Relaxed structures: Fm-3m CaF2(110) on C2/m AlNbO4(20-1)

4 cells of CaF2(110) on 3 of AlNbO4(20-1), with [1-11] along [132]; the film is strained by +3.8% and −3.8% in the plane and +0.5% along its normal. The learned potential PET-MAD placed the film on the substrate, for up to three pairs of terminations. DFT then relaxed up to 6 Å on each side of the interface, with the rest of the substrate held and the rest of the film rigid, and the same atoms of each slab alone.

The interface (24 Al, 40 Ca, 80 F, 24 Nb and 96 O atoms), relaxed in r2SCAN+rVV10:
264
Lattice="5.6323 7.3836 0 -5.6323 7.3836 0 0 0 56" pbc="T T F"
O -3.754 5.112 7.505
O 0.001 5.112 7.505
O 3.756 5.112 7.505
Nb -1.876 5.038 8.225
Nb 1.879 5.038 8.225
Nb 0.002 12.422 8.225
O -1.877 3.496 9.121
O 1.877 3.496 9.121
O 0 10.88 9.121
O -1.881 6.371 9.387
O 1.874 6.371 9.387
O -0.003 13.755 9.387
O 0 1.669 10.054
O -1.877 9.052 10.054
O 1.878 9.052 10.054
Al -3.755 9.456 10.274
Al 0 9.456 10.274
Al 3.755 9.456 10.274
Al 0.001 0.053 10.954
Al -1.876 7.437 10.954
Al 1.879 7.437 10.954
O -3.754 7.761 11.153
O 0 7.761 11.153
O 3.755 7.761 11.153
O -1.878 2.94 11.862
O 1.877 2.94 11.862
O -1.878 5.833 11.907
O 1.877 5.833 11.907
O 0 10.323 11.862
O -0.001 13.217 11.907
O 0 0.974 12.745
O -1.878 8.357 12.745
O 1.877 8.357 12.745
Nb -1.877 4.42 13.003
Nb 1.878 4.42 13.003
Nb 0 11.804 13.003
Nb -3.755 8.455 13.294
Nb 0 8.455 13.294
Nb 3.754 8.455 13.294
O 0 4.503 13.564
O -1.877 11.887 13.564
O 1.877 11.887 13.564
O -1.877 2.557 14.42
O 1.877 2.557 14.42
O -3.755 7.04 14.391
O 0 7.04 14.391
O 3.755 7.04 14.391
O 0 9.941 14.42
O -1.877 5.062 15.094
O 1.877 5.062 15.094
O 0 12.446 15.094
Al -3.755 5.431 15.27
Al 0 5.431 15.27
Al 3.755 5.431 15.27
Al -1.877 3.363 16.078
Al 1.877 3.363 16.078
Al 0 10.747 16.078
O 0 3.732 16.254
O -1.877 11.116 16.254
O 1.877 11.116 16.254
O -3.755 6.237 16.927
O 0 6.237 16.927
O 3.755 6.237 16.927
O -3.755 9.138 16.956
O 0 9.138 16.956
O 3.755 9.138 16.956
O -1.877 4.29 17.785
O 1.877 4.29 17.785
O 0 11.674 17.785
Nb -3.755 7.725 18.06
Nb 0 7.725 18.06
Nb 3.755 7.725 18.06
Nb 0 4.408 18.337
Nb -1.877 11.792 18.337
Nb 1.877 11.792 18.337
O 0 0.459 18.612
O -1.877 7.843 18.612
O 1.877 7.843 18.612
O 0 2.995 19.441
O -1.877 10.379 19.441
O 1.877 10.379 19.441
O -3.755 5.896 19.47
O 0 5.896 19.47
O 3.755 5.896 19.47
O -3.755 8.401 20.143
O 0 8.401 20.143
O 3.755 8.401 20.143
Al 0 1.387 20.319
Al -1.877 8.77 20.319
Al 1.877 8.77 20.319
Al -3.755 6.702 21.127
Al 0 6.702 21.127
Al 3.755 6.702 21.127
O -1.877 7.071 21.303
O 1.877 7.071 21.303
O 0 14.455 21.303
O 0 2.193 21.977
O -3.755 5.094 22.006
O 0 5.094 22.006
O 3.755 5.094 22.006
O -1.877 9.576 21.977
O 1.877 9.576 21.977
O -3.755 7.635 22.827
O 0 7.64 22.825
O 3.755 7.635 22.827
Nb 0 3.683 23.11
Nb -1.885 11.065 23.105
Nb 1.884 11.065 23.105
Nb 0 0.344 23.381
Nb -1.878 7.725 23.378
Nb 1.877 7.725 23.378
O 0 11.144 23.648
O -1.875 3.765 23.658
O 1.874 3.765 23.658
O -1.87 6.285 24.433
O 1.87 6.285 24.432
O -0.001 13.665 24.428
O -0.001 1.802 24.563
O -1.888 9.183 24.557
O 1.887 9.183 24.557
O -0.001 4.386 25.236
O -1.881 11.756 25.215
O 1.879 11.755 25.216
Al -1.875 4.721 25.446
Al 1.873 4.72 25.446
Al -0.001 12.069 25.397
Al 0 2.676 26.149
Al -1.885 10.08 26.125
Al 1.885 10.079 26.125
O 0 10.468 26.337
O -1.868 3.11 26.366
O 1.868 3.11 26.368
O -1.955 5.851 26.942
O 1.953 5.851 26.942
O -0.001 13.159 26.916
O 0 1.258 27.363
O -1.94 8.74 27.372
O 1.939 8.74 27.372
Nb -1.865 7.138 28.169
Nb 1.863 7.138 28.168
Nb -0.001 14.406 28.158
O -0.001 6.889 28.624
O -3.8 6.789 28.889
O 3.797 6.789 28.889
F -1.787 7.883 30.287
F 1.783 7.883 30.286
F -1.535 4.371 30.931
F 1.529 4.371 30.932
Ca -2.896 9.855 31.025
Ca 2.889 9.855 31.025
F -1.415 11.586 31.038
F 1.409 11.586 31.038
Ca -3.077 6.118 31.096
Ca 3.071 6.118 31.096
F -4.238 8.074 31.248
F 4.232 8.074 31.249
Ca -0.003 4.383 32.702
F -1.473 6.261 32.839
F 1.466 6.262 32.838
F -1.454 9.66 32.833
F 1.447 9.659 32.832
Ca -0.003 11.587 32.846
Ca -0.003 0.667 32.989
F -1.426 2.579 32.97
F 1.419 2.579 32.97
F -4.277 6.091 33.016
F 4.269 6.091 33.016
Ca -0.004 7.952 33.043
F -1.391 4.362 34.843
F 1.382 4.362 34.842
F -1.388 11.615 34.833
F 1.38 11.615 34.832
Ca -2.838 6.13 34.868
Ca 2.829 6.131 34.868
F -4.233 8.005 34.879
F -1.392 7.984 34.882
F 1.383 7.984 34.882
F 4.225 8.005 34.879
Ca -2.85 9.855 34.862
Ca 2.842 9.855 34.861
Ca -0.005 0.606 36.792
F -1.434 2.451 36.792
F 1.424 2.451 36.791
Ca -0.005 4.298 36.792
F -4.209 6.143 36.791
F -1.434 6.143 36.792
F 1.424 6.143 36.791
F 4.199 6.143 36.792
Ca -0.005 7.99 36.792
F -1.434 9.835 36.792
F 1.424 9.835 36.791
Ca -0.005 11.681 36.792
F -1.392 4.297 38.72
F 1.383 4.297 38.72
Ca -2.821 6.144 38.72
Ca 2.811 6.144 38.72
F -4.25 7.989 38.72
F -1.392 7.989 38.72
F 1.383 7.989 38.72
F 4.24 7.989 38.72
Ca -2.821 9.835 38.72
Ca 2.812 9.835 38.72
F -1.393 11.681 38.72
F 1.383 11.681 38.72
Ca -0.005 0.606 40.649
F -1.434 2.451 40.648
F 1.424 2.451 40.648
Ca -0.005 4.298 40.649
F -4.209 6.143 40.648
F -1.434 6.143 40.648
F 1.424 6.143 40.648
F 4.199 6.143 40.648
Ca -0.005 7.99 40.649
F -1.434 9.835 40.648
F 1.424 9.835 40.648
Ca -0.005 11.681 40.649
F -1.392 4.297 42.577
F 1.383 4.297 42.577
Ca -2.821 6.144 42.577
Ca 2.811 6.144 42.577
F -4.25 7.989 42.577
F -1.392 7.989 42.577
F 1.383 7.989 42.577
F 4.24 7.989 42.577
Ca -2.821 9.835 42.577
Ca 2.812 9.835 42.577
F -1.393 11.681 42.577
F 1.383 11.681 42.577
Ca -0.004 0.605 44.487
F -1.433 2.45 44.522
F 1.427 2.45 44.522
Ca -0.004 4.297 44.487
F -4.206 6.142 44.522
F -1.433 6.142 44.522
F 1.427 6.142 44.522
F 4.199 6.142 44.522
Ca -0.004 7.989 44.487
F -1.433 9.834 44.522
F 1.427 9.834 44.522
Ca -0.004 11.681 44.487
F -1.404 4.295 46.425
F 1.389 4.296 46.423
F -4.243 7.988 46.423
F -1.405 7.987 46.425
F 1.389 7.988 46.423
F 4.228 7.987 46.425
F -1.404 11.679 46.425
F 1.389 11.68 46.423
Ca -2.822 6.142 46.545
Ca 2.81 6.142 46.545
Ca -2.822 9.834 46.545
Ca 2.81 9.834 46.545
Ca -0.005 0.604 48.198
Ca -0.005 4.295 48.198
Ca -0.006 7.987 48.198
Ca -0.005 11.679 48.198
F -1.339 2.449 48.412
F 1.329 2.45 48.406
F -4.303 6.142 48.406
F -1.339 6.14 48.412
F 1.329 6.142 48.406
F 4.293 6.14 48.412
F -1.339 9.832 48.412
F 1.329 9.834 48.406

The strained slab of Fm-3m CaF2(110) alone (40 Ca and 80 F atoms), relaxed in r2SCAN+rVV10:
120
Lattice="5.6323 7.3836 0 -5.6323 7.3836 0 0 0 30.72" pbc="T T F"
F -1.484 4.268 6.657
F 1.473 4.268 6.656
F -4.159 7.96 6.657
F -1.484 7.96 6.657
F 1.473 7.96 6.656
F 4.148 7.96 6.657
F -1.484 11.651 6.657
F 1.473 11.652 6.657
Ca -2.822 6.114 6.85
Ca 2.811 6.114 6.85
Ca -2.822 9.805 6.85
Ca 2.81 9.805 6.85
Ca -0.006 0.577 8.514
Ca -0.006 4.268 8.512
Ca -0.006 7.96 8.514
Ca -0.006 11.652 8.514
F -1.424 2.422 8.629
F 1.412 2.423 8.629
F -4.22 6.114 8.629
F -1.424 6.114 8.629
F 1.412 6.114 8.629
F 4.209 6.114 8.629
F -1.424 9.806 8.629
F 1.412 9.806 8.629
F -1.396 4.269 10.53
F 1.381 4.269 10.529
F -4.251 7.961 10.529
F -1.396 7.961 10.53
F 1.381 7.961 10.529
F 4.237 7.961 10.53
F -1.395 11.653 10.529
F 1.381 11.653 10.529
Ca -2.823 6.115 10.567
Ca 2.809 6.115 10.567
Ca -2.823 9.807 10.567
Ca 2.809 9.807 10.567
Ca -0.007 0.579 12.468
F -1.436 2.424 12.468
F 1.421 2.424 12.468
Ca -0.007 4.27 12.468
F -4.211 6.116 12.468
F -1.436 6.116 12.468
F 1.421 6.116 12.468
F 4.196 6.116 12.468
Ca -0.007 7.962 12.468
F -1.436 9.807 12.468
F 1.421 9.808 12.468
Ca -0.007 11.654 12.468
F -1.395 4.27 14.396
F 1.38 4.27 14.396
Ca -2.823 6.116 14.397
Ca 2.809 6.116 14.397
F -4.252 7.962 14.396
F -1.395 7.962 14.396
F 1.38 7.961 14.396
F 4.237 7.962 14.396
Ca -2.823 9.808 14.397
Ca 2.809 9.808 14.397
F -1.395 11.653 14.396
F 1.38 11.653 14.396
Ca -0.007 0.579 16.325
F -1.436 2.424 16.325
F 1.421 2.424 16.325
Ca -0.007 4.27 16.325
F -4.211 6.116 16.325
F -1.436 6.116 16.325
F 1.421 6.116 16.325
F 4.196 6.116 16.325
Ca -0.007 7.962 16.325
F -1.436 9.807 16.325
F 1.421 9.808 16.325
Ca -0.007 11.654 16.325
F -1.395 4.27 18.253
F 1.38 4.27 18.253
Ca -2.823 6.116 18.253
Ca 2.809 6.116 18.253
F -4.252 7.962 18.253
F -1.395 7.962 18.253
F 1.38 7.961 18.253
F 4.237 7.962 18.253
Ca -2.823 9.808 18.253
Ca 2.809 9.808 18.253
F -1.395 11.653 18.253
F 1.38 11.653 18.253
Ca -0.007 0.578 20.164
F -1.435 2.423 20.199
F 1.424 2.423 20.198
Ca -0.007 4.269 20.164
F -4.208 6.115 20.198
F -1.435 6.115 20.199
F 1.424 6.115 20.198
F 4.197 6.115 20.199
Ca -0.007 7.961 20.164
F -1.435 9.807 20.199
F 1.424 9.806 20.198
Ca -0.007 11.653 20.164
F -1.407 4.268 22.101
F 1.387 4.269 22.099
F -4.245 7.96 22.099
F -1.407 7.959 22.101
F 1.387 7.96 22.099
F 4.225 7.959 22.101
F -1.407 11.651 22.101
F 1.387 11.652 22.099
Ca -2.825 6.114 22.221
Ca 2.807 6.114 22.221
Ca -2.825 9.806 22.221
Ca 2.807 9.806 22.221
Ca -0.008 0.576 23.874
Ca -0.008 4.268 23.874
Ca -0.008 7.96 23.874
Ca -0.008 11.652 23.874
F -1.341 2.421 24.088
F 1.327 2.422 24.082
F -4.306 6.114 24.082
F -1.341 6.113 24.088
F 1.327 6.114 24.082
F 4.291 6.113 24.088
F -1.341 9.805 24.088
F 1.326 9.806 24.082
